Relaxed structures: Cmcm VB(010) on Fm-3m CaF2(110)

9 cells of VB(010) on 4 of CaF2(110), with [10-3] along [1-1-1]; the film is strained by +3.4% and +0.0% in the plane and −0.4% along its normal. The learned potential PET-MAD placed the film on the substrate, for up to three pairs of terminations. DFT then relaxed up to 6 Å on each side of the interface, with the rest of the substrate held and the rest of the film rigid, and the same atoms of each slab alone.

The interface (54 B, 40 Ca, 80 F and 54 V atoms), relaxed in r2SCAN+rVV10:
228
Lattice="7.6747 5.4269 0 -7.6747 5.4269 0 0 0 43.2" pbc="T T F"
F 0.003 1.426 6.739
F -3.834 4 6.747
F 0.003 4 6.747
F 3.841 4 6.747
F -3.835 6.853 6.739
F 0.003 6.853 6.739
F 3.84 6.853 6.739
F 0.003 9.427 6.747
Ca -1.916 2.713 6.926
Ca 1.922 2.713 6.926
Ca -1.916 8.14 6.926
Ca 1.921 8.14 6.926
Ca 0.001 0 8.598
Ca -3.836 5.427 8.598
Ca 0.001 5.427 8.598
Ca 3.839 5.427 8.598
F -5.754 4.078 8.703
F -1.916 4.078 8.703
F 1.921 4.078 8.703
F 5.758 4.078 8.703
F -5.754 6.775 8.701
F -1.917 6.775 8.701
F 1.921 6.775 8.701
F 5.758 6.775 8.701
F 0.001 1.355 10.584
Ca -1.918 2.713 10.62
Ca 1.919 2.713 10.62
F -3.836 4.071 10.585
F 0.001 4.071 10.585
F 3.839 4.071 10.585
F -3.836 6.782 10.584
F 0.001 6.782 10.584
F 3.839 6.782 10.584
Ca -1.918 8.14 10.62
Ca 1.919 8.14 10.62
F 0.001 9.498 10.585
Ca 0 0 12.514
F -1.919 1.357 12.514
F 1.919 1.357 12.514
F -5.756 4.07 12.514
F -1.919 4.07 12.514
F 1.919 4.07 12.514
F 5.756 4.07 12.514
Ca -3.837 5.427 12.514
Ca 0 5.427 12.514
Ca 3.837 5.427 12.514
F -1.919 6.784 12.514
F 1.919 6.784 12.514
F 0 1.357 14.433
Ca -1.919 2.713 14.433
Ca 1.919 2.713 14.433
F -3.837 4.07 14.433
F 0 4.07 14.433
F 3.837 4.07 14.433
F -3.837 6.784 14.433
F 0 6.784 14.433
F 3.837 6.784 14.433
Ca -1.919 8.14 14.433
Ca 1.919 8.14 14.433
F 0 9.497 14.433
Ca 0 0 16.352
F -1.919 1.357 16.352
F 1.919 1.357 16.352
F -5.756 4.07 16.352
F -1.919 4.07 16.352
F 1.919 4.07 16.352
F 5.756 4.07 16.352
Ca -3.837 5.427 16.352
Ca 0 5.427 16.352
Ca 3.837 5.427 16.352
F -1.919 6.784 16.352
F 1.919 6.784 16.352
F 0 1.357 18.27
Ca -1.919 2.713 18.27
Ca 1.919 2.713 18.27
F -3.837 4.07 18.27
F 0 4.07 18.27
F 3.837 4.07 18.27
F -3.837 6.784 18.27
F 0 6.784 18.27
F 3.837 6.784 18.27
Ca -1.919 8.14 18.27
Ca 1.919 8.14 18.27
F 0 9.497 18.27
F -1.858 1.369 20.201
F 1.853 1.362 20.229
F -5.73 4.066 20.171
F -1.942 4.061 20.186
F 1.875 4.051 20.206
Ca -3.842 5.431 20.151
Ca 0.001 5.417 20.193
Ca 3.857 5.42 20.19
F -1.897 6.778 20.196
F 1.978 6.787 20.193
F -1.917 9.483 20.204
Ca -0.005 10.84 20.176
F 3.763 3.958 21.988
F -3.832 6.762 21.997
F 0.135 6.845 22
F 0.055 9.485 21.989
Ca -1.945 2.736 22.143
Ca 1.842 2.697 22.144
F -3.853 4.102 22.065
F -0.101 4.108 22.123
F 3.959 6.723 22.08
Ca 2.026 8.146 22.13
Ca -1.88 8.101 22.156
F -0.048 1.344 22.322
Ca -3.543 5.533 23.895
F 5.686 4.148 23.969
F -1.622 6.473 24.039
Ca -0.082 10.578 23.993
F 1.541 4.009 24.111
Ca 3.632 4.811 24.056
Ca 0.474 5.979 24.066
F -5.636 5.309 24.233
F 2.578 6.773 24.188
F -2.721 3.446 24.267
F -4.05 7.817 24.297
F 0.514 8.344 24.271
V -2.995 3.519 26.266
V 1.21 4.08 26.287
V 5.514 4.741 26.34
V -5.606 5.353 26.324
V 2.897 6.598 26.327
V -3.887 7.784 26.289
V 0.366 8.353 26.315
V -0.496 1.768 26.411
V -1.37 5.981 26.361
B 3.349 4.459 26.821
B 0.788 6.242 26.821
B 1.658 2.016 26.928
B -0.919 3.861 26.931
B -3.483 5.65 26.868
B 5.039 6.87 26.935
B -1.764 8.07 26.916
B 2.503 8.682 26.921
B -0.035 10.47 26.862
B 0.808 0.815 27.927
B -1.792 2.66 27.945
B 2.504 3.245 27.898
B -4.309 4.447 27.9
B -0.054 5.051 27.903
B 4.198 5.654 27.901
B -2.632 6.864 27.921
B 1.637 7.462 27.912
B -0.901 9.272 27.922
V 2.072 5.348 28.535
V 0.362 2.929 28.575
V 4.622 3.565 28.565
V -2.198 4.759 28.576
V 6.342 5.966 28.552
V -4.739 6.555 28.572
V -0.481 7.146 28.564
V 3.769 7.764 28.582
V 1.223 9.571 28.571
V 0.797 0.829 30.232
V -1.766 2.641 30.239
V 2.5 3.242 30.226
V -4.323 4.45 30.227
V -0.062 5.054 30.225
V 4.2 5.653 30.223
V -2.617 6.859 30.228
V 1.649 7.462 30.226
V -0.912 9.27 30.23
B 0.368 2.94 30.887
B 4.631 3.543 30.887
B -2.191 4.749 30.887
B 2.073 5.352 30.887
B 6.337 5.955 30.887
B -4.749 6.558 30.887
B -0.485 7.161 30.887
B 3.779 7.764 30.887
B 1.22 9.573 30.887
B -0.486 1.735 31.898
B -3.045 3.544 31.898
B 1.219 4.147 31.898
B 5.483 4.75 31.898
B -5.603 5.353 31.898
B -1.339 5.956 31.898
B 2.925 6.559 31.898
B -3.897 7.765 31.898
B 0.366 8.368 31.898
V 1.646 2.037 32.541
V -0.912 3.846 32.541
V 3.351 4.449 32.541
V -3.471 5.655 32.541
V 0.793 6.258 32.541
V 5.057 6.861 32.541
V -1.765 8.066 32.541
V 2.499 8.669 32.541
V -0.06 10.478 32.541
V -0.485 1.733 34.198
V -3.043 3.542 34.198
V 1.221 4.145 34.198
V 5.485 4.748 34.198
V -5.601 5.351 34.198
V -1.337 5.954 34.198
V 2.926 6.557 34.198
V -3.896 7.763 34.198
V 0.368 8.366 34.198
B 1.647 2.035 34.847
B -0.911 3.844 34.847
B 3.353 4.447 34.847
B -3.469 5.653 34.847
B 0.794 6.256 34.847
B 5.058 6.859 34.847
B -1.764 8.065 34.847
B 2.5 8.668 34.847
B -0.058 10.477 34.847
B 0.795 0.828 35.863
B -1.764 2.637 35.863
B 2.5 3.24 35.863
B -4.322 4.446 35.863
B -0.058 5.049 35.863
B 4.206 5.652 35.863
B -2.616 6.858 35.863
B 1.648 7.461 35.863
B -0.911 9.27 35.863
V 0.367 2.94 36.395
V 4.63 3.543 36.395
V -2.192 4.749 36.395
V 2.072 5.352 36.395
V 6.336 5.955 36.395
V -4.75 6.558 36.395
V -0.486 7.161 36.395
V 3.778 7.764 36.395
V 1.219 9.573 36.395

The strained slab of Cmcm VB(010) alone (54 B and 54 V atoms), relaxed in r2SCAN+rVV10:
108
Lattice="7.6747 5.4269 0 -7.6747 5.4269 0 0 0 23.04" pbc="T T F"
V -0.459 1.716 6.477
V -3.017 3.525 6.477
V 1.247 4.128 6.477
V 5.511 4.731 6.477
V -5.575 5.334 6.477
V -1.311 5.937 6.477
V 2.952 6.54 6.477
V -3.869 7.746 6.477
V 0.394 8.349 6.477
B 1.673 2.017 7.023
B -0.885 3.826 7.023
B 3.379 4.429 7.023
B -3.443 5.635 7.023
B 0.821 6.238 7.023
B 5.084 6.841 7.023
B -1.738 8.047 7.023
B 2.526 8.65 7.023
B -0.032 10.459 7.023
B 0.821 0.811 8.052
B -1.738 2.62 8.052
B 2.526 3.223 8.052
B -4.296 4.429 8.052
B -0.032 5.032 8.052
B 4.232 5.635 8.052
B -2.59 6.841 8.052
B 1.673 7.444 8.052
B -0.885 9.253 8.052
V 0.394 2.922 8.693
V 4.658 3.525 8.693
V -2.164 4.731 8.693
V 2.1 5.334 8.693
V 6.363 5.937 8.693
V -4.722 6.54 8.693
V -0.459 7.143 8.693
V 3.805 7.746 8.693
V 1.247 9.555 8.693
V 0.821 0.812 10.361
V -1.738 2.62 10.361
V 2.526 3.224 10.361
V -4.296 4.429 10.361
V -0.032 5.032 10.361
V 4.232 5.635 10.361
V -2.59 6.841 10.361
V 1.673 7.444 10.361
V -0.885 9.253 10.361
B 0.395 2.922 11.017
B 4.658 3.525 11.017
B -2.164 4.731 11.017
B 2.1 5.333 11.017
B 6.364 5.936 11.017
B -4.722 6.54 11.017
B -0.458 7.143 11.017
B 3.806 7.745 11.017
B 1.247 9.554 11.017
B -0.459 1.717 12.028
B -3.018 3.526 12.028
B 1.246 4.129 12.028
B 5.51 4.732 12.028
B -5.576 5.335 12.028
B -1.312 5.938 12.028
B 2.952 6.541 12.028
B -3.87 7.747 12.028
B 0.393 8.35 12.028
V 1.673 2.018 12.672
V -0.885 3.827 12.672
V 3.378 4.43 12.672
V -3.444 5.636 12.672
V 0.82 6.239 12.672
V 5.084 6.842 12.672
V -1.738 8.048 12.672
V 2.526 8.651 12.672
V -0.033 10.46 12.672
V -0.458 1.715 14.328
V -3.016 3.524 14.328
V 1.248 4.127 14.328
V 5.512 4.73 14.328
V -5.574 5.333 14.328
V -1.31 5.936 14.328
V 2.953 6.539 14.328
V -3.869 7.745 14.328
V 0.395 8.348 14.328
B 1.674 2.017 14.978
B -0.884 3.826 14.978
B 3.38 4.429 14.978
B -3.442 5.635 14.978
B 0.821 6.238 14.978
B 5.085 6.841 14.978
B -1.737 8.046 14.978
B 2.527 8.649 14.978
B -0.031 10.459 14.978
B 0.822 0.81 15.994
B -1.736 2.619 15.994
B 2.527 3.222 15.994
B -4.295 4.428 15.994
B -0.031 5.031 15.994
B 4.233 5.634 15.994
B -2.589 6.84 15.994
B 1.674 7.443 15.994
B -0.884 9.252 15.994
V 0.394 2.921 16.526
V 4.657 3.525 16.526
V -2.165 4.731 16.526
V 2.099 5.333 16.526
V 6.363 5.936 16.526
V -4.723 6.539 16.526
V -0.459 7.142 16.526
V 3.805 7.745 16.526
V 1.247 9.554 16.526

The interface (54 B, 40 Ca, 80 F and 54 V atoms), relaxed in r2SCAN+rVV10:
228
Lattice="7.6747 5.4269 0 -7.6747 5.4269 0 0 0 44.8" pbc="T T F"
F 0.003 1.426 7.179
F -3.834 4 7.187
F 0.003 4 7.187
F 3.841 4 7.187
F -3.835 6.853 7.179
F 0.003 6.853 7.179
F 3.84 6.853 7.179
F 0.003 9.427 7.187
Ca -1.916 2.713 7.367
Ca 1.922 2.713 7.367
Ca -1.916 8.14 7.367
Ca 1.921 8.14 7.367
Ca 0.001 0 9.038
Ca -3.836 5.427 9.038
Ca 0.001 5.427 9.038
Ca 3.839 5.427 9.038
F -5.754 4.078 9.143
F -1.916 4.078 9.143
F 1.921 4.078 9.143
F 5.758 4.078 9.143
F -5.754 6.775 9.141
F -1.917 6.775 9.141
F 1.921 6.775 9.141
F 5.758 6.775 9.141
F 0.001 1.355 11.024
F -3.836 4.071 11.025
F 0.001 4.071 11.025
F 3.839 4.071 11.025
F -3.836 6.782 11.024
F 0.001 6.782 11.024
F 3.839 6.782 11.024
F 0.001 9.498 11.025
Ca -1.918 2.713 11.06
Ca 1.919 2.713 11.06
Ca -1.918 8.14 11.06
Ca 1.919 8.14 11.06
Ca 0 0 12.954
F -1.919 1.357 12.954
F 1.919 1.357 12.954
F -5.756 4.07 12.954
F -1.919 4.07 12.954
F 1.919 4.07 12.954
F 5.756 4.07 12.954
Ca -3.837 5.427 12.954
Ca 0 5.427 12.954
Ca 3.837 5.427 12.954
F -1.919 6.784 12.954
F 1.919 6.784 12.954
F 0 1.357 14.873
Ca -1.919 2.713 14.873
Ca 1.919 2.713 14.873
F -3.837 4.07 14.873
F 0 4.07 14.873
F 3.837 4.07 14.873
F -3.837 6.784 14.873
F 0 6.784 14.873
F 3.837 6.784 14.873
Ca -1.919 8.14 14.873
Ca 1.919 8.14 14.873
F 0 9.497 14.873
Ca 0 0 16.792
F -1.919 1.357 16.792
F 1.919 1.357 16.792
F -5.756 4.07 16.792
F -1.919 4.07 16.792
F 1.919 4.07 16.792
F 5.756 4.07 16.792
Ca -3.837 5.427 16.792
Ca 0 5.427 16.792
Ca 3.837 5.427 16.792
F -1.919 6.784 16.792
F 1.919 6.784 16.792
F 0 1.357 18.71
Ca -1.919 2.713 18.71
Ca 1.919 2.713 18.71
F -3.837 4.07 18.71
F 0 4.07 18.71
F 3.837 4.07 18.71
F -3.837 6.784 18.71
F 0 6.784 18.71
F 3.837 6.784 18.71
Ca -1.919 8.14 18.71
Ca 1.919 8.14 18.71
F 0 9.497 18.71
Ca -0.004 0.028 20.634
F -1.911 1.353 20.633
F 1.955 4.059 20.637
Ca -3.863 5.414 20.633
Ca -0.002 5.399 20.587
Ca 3.847 5.442 20.616
F -5.755 6.772 20.627
F -1.922 6.759 20.577
F 1.923 6.774 20.59
F -1.878 9.497 20.607
F -2.008 4.042 20.673
F 1.883 9.488 20.652
F -0.041 4.065 22.446
F 0.012 6.806 22.388
F 0.008 1.435 22.533
F 3.949 4.101 22.543
F -3.746 6.838 22.465
F 3.784 6.841 22.478
Ca -1.878 8.121 22.461
Ca 1.871 8.117 22.549
Ca -1.971 2.692 22.619
Ca 1.957 2.708 22.566
F -4.021 4.146 22.726
F -0.044 9.557 22.68
F 5.677 6.31 24.245
F 1.796 4.085 24.321
Ca 0.011 5.424 24.302
F -5.618 6.494 24.256
F 1.871 6.749 24.316
F -1.707 6.86 24.315
Ca 0.067 0.183 24.439
F -1.906 4.138 24.389
Ca 3.637 5.388 24.396
Ca -3.573 5.659 24.428
F 4.32 3.346 25.229
F 1.008 9.236 25.243
V 4.291 3.279 27.14
B 0.461 0.579 27.201
B -2.097 2.364 27.193
B 2.143 2.95 27.176
B -4.612 4.193 27.17
B -0.376 4.788 27.204
B 3.868 5.416 27.21
B -2.961 6.575 27.191
B 1.317 7.158 27.183
B -1.236 9.004 27.175
V 0.914 9.299 27.21
V 0.023 2.679 27.627
V -2.497 4.467 27.608
V 1.751 5.063 27.621
V 6 5.684 27.618
V -5.085 6.294 27.613
V -0.826 6.905 27.608
V 3.442 7.51 27.619
V 0.456 0.569 29.334
V 2.159 2.986 29.331
V -4.651 4.167 29.324
V -0.395 4.776 29.348
V 3.869 5.391 29.335
V -2.948 6.583 29.327
V 1.315 7.185 29.328
V -1.244 9.005 29.307
V -2.095 2.373 29.35
B 0.035 2.67 29.943
B -2.526 4.482 29.937
B 1.739 5.085 29.941
B 6.003 5.682 29.934
B -5.082 6.289 29.928
B -0.82 6.896 29.931
B 3.444 7.493 29.94
B 0.884 9.304 29.936
B 4.302 3.273 29.954
B -0.819 1.461 30.984
B -3.381 3.277 30.983
B 0.888 3.875 30.985
B 5.152 4.475 30.976
B -5.936 5.081 30.97
B -1.674 5.69 30.981
B 2.591 6.289 30.981
B -4.229 7.496 30.972
B 0.033 8.104 30.969
V 1.32 1.761 31.633
V -1.247 3.575 31.645
V 3.022 4.173 31.645
V -3.81 5.391 31.633
V 0.458 5.994 31.637
V 4.723 6.585 31.638
V -2.096 7.799 31.64
V 2.161 8.404 31.641
V -0.394 10.204 31.639
V -0.82 1.465 33.275
V -3.378 3.274 33.275
V 0.886 3.877 33.275
V 5.149 4.48 33.275
V -5.936 5.083 33.275
V -1.673 5.686 33.275
V 2.591 6.289 33.275
V -4.231 7.495 33.275
V 0.033 8.098 33.275
B 1.313 1.766 33.933
B -1.246 3.575 33.933
B 3.018 4.178 33.933
B -3.804 5.383 33.933
B 0.46 5.987 33.933
B 4.724 6.589 33.933
B -2.098 7.795 33.933
B 2.166 8.398 33.933
B -0.393 10.207 33.933
B 0.459 0.559 34.968
B -2.099 2.368 34.968
B 2.165 2.971 34.968
B -4.657 4.177 34.968
B -0.393 4.78 34.968
B 3.87 5.383 34.968
B -2.952 6.589 34.968
B 1.312 7.192 34.968
B -1.246 9.001 34.968
V 0.034 2.67 35.568
V 4.297 3.273 35.568
V -2.525 4.479 35.568
V 1.739 5.082 35.568
V 6.003 5.685 35.568
V -5.083 6.288 35.568
V -0.819 6.891 35.568
V 3.445 7.494 35.568
V 0.886 9.303 35.568
V 0.46 0.562 37.34
V -2.099 2.37 37.34
V 2.165 2.973 37.34
V -4.657 4.179 37.34
V -0.393 4.782 37.34
V 3.871 5.385 37.34
V -2.951 6.591 37.34
V 1.312 7.194 37.34
V -1.246 9.003 37.34
B 0.036 2.67 37.662
B 4.299 3.273 37.662
B -2.523 4.479 37.662
B 1.741 5.082 37.662
B 6.005 5.685 37.662
B -5.081 6.288 37.662
B -0.817 6.891 37.662
B 3.446 7.494 37.662
B 0.888 9.303 37.662

The strained slab of Cmcm VB(010) alone (54 B and 54 V atoms), relaxed in r2SCAN+rVV10:
108
Lattice="7.6747 5.4269 0 -7.6747 5.4269 0 0 0 24" pbc="T T F"
B 0.431 0.55 6.722
B -2.127 2.359 6.722
B 2.137 2.962 6.722
B -4.685 4.168 6.722
B -0.422 4.771 6.722
B 3.842 5.374 6.722
B -2.98 6.58 6.722
B 1.284 7.183 6.722
B -1.274 8.992 6.722
V 0.004 2.661 7.134
V 4.268 3.264 7.134
V -2.554 4.47 7.134
V 1.71 5.073 7.134
V 5.974 5.676 7.134
V -5.112 6.279 7.134
V -0.848 6.882 7.134
V 3.415 7.485 7.134
V 0.857 9.294 7.134
V 0.43 0.55 8.88
V -2.128 2.359 8.88
V 2.136 2.962 8.88
V -4.686 4.168 8.88
V -0.422 4.771 8.88
V 3.841 5.374 8.88
V -2.981 6.58 8.88
V 1.283 7.183 8.88
V -1.275 8.992 8.88
B 0.004 2.661 9.479
B 4.268 3.264 9.479
B -2.554 4.47 9.479
B 1.709 5.073 9.479
B 5.973 5.676 9.479
B -5.113 6.279 9.479
B -0.849 6.882 9.479
B 3.415 7.485 9.479
B 0.857 9.294 9.479
B -0.849 1.455 10.526
B -3.407 3.264 10.526
B 0.857 3.867 10.526
B 5.12 4.47 10.526
B -5.965 5.073 10.526
B -1.702 5.676 10.526
B 2.562 6.279 10.526
B -4.26 7.485 10.526
B 0.004 8.088 10.526
V 1.283 1.756 11.184
V -1.275 3.565 11.184
V 2.989 4.168 11.184
V -3.833 5.374 11.184
V 0.43 5.977 11.184
V 4.694 6.58 11.184
V -2.128 7.786 11.184
V 2.136 8.389 11.184
V -0.422 10.198 11.184
V -0.849 1.455 12.82
V -3.408 3.264 12.82
V 0.856 3.867 12.82
V 5.12 4.47 12.82
V -5.966 5.073 12.82
V -1.702 5.676 12.82
V 2.562 6.279 12.82
V -4.26 7.485 12.82
V 0.003 8.088 12.82
B 1.283 1.756 13.479
B -1.275 3.565 13.479
B 2.989 4.168 13.479
B -3.833 5.374 13.479
B 0.431 5.977 13.479
B 4.694 6.58 13.479
B -2.128 7.786 13.479
B 2.136 8.389 13.479
B -0.422 10.198 13.479
B 0.43 0.55 14.514
B -2.128 2.359 14.514
B 2.135 2.962 14.514
B -4.686 4.168 14.514
B -0.423 4.771 14.514
B 3.841 5.374 14.514
B -2.981 6.58 14.514
B 1.283 7.183 14.514
B -1.276 8.992 14.514
V 0.004 2.661 15.114
V 4.268 3.264 15.114
V -2.554 4.47 15.114
V 1.71 5.072 15.114
V 5.973 5.676 15.114
V -5.112 6.279 15.114
V -0.849 6.881 15.114
V 3.415 7.484 15.114
V 0.857 9.293 15.114
V 0.43 0.552 16.886
V -2.128 2.361 16.886
V 2.136 2.964 16.886
V -4.686 4.17 16.886
V -0.422 4.773 16.886
V 3.841 5.376 16.886
V -2.981 6.582 16.886
V 1.283 7.185 16.886
V -1.275 8.994 16.886
B 0.006 2.66 17.208
B 4.27 3.264 17.208
B -2.552 4.469 17.208
B 1.712 5.072 17.208
B 5.975 5.675 17.208
B -5.11 6.278 17.208
B -0.847 6.881 17.208
B 3.417 7.484 17.208
B 0.859 9.293 17.208
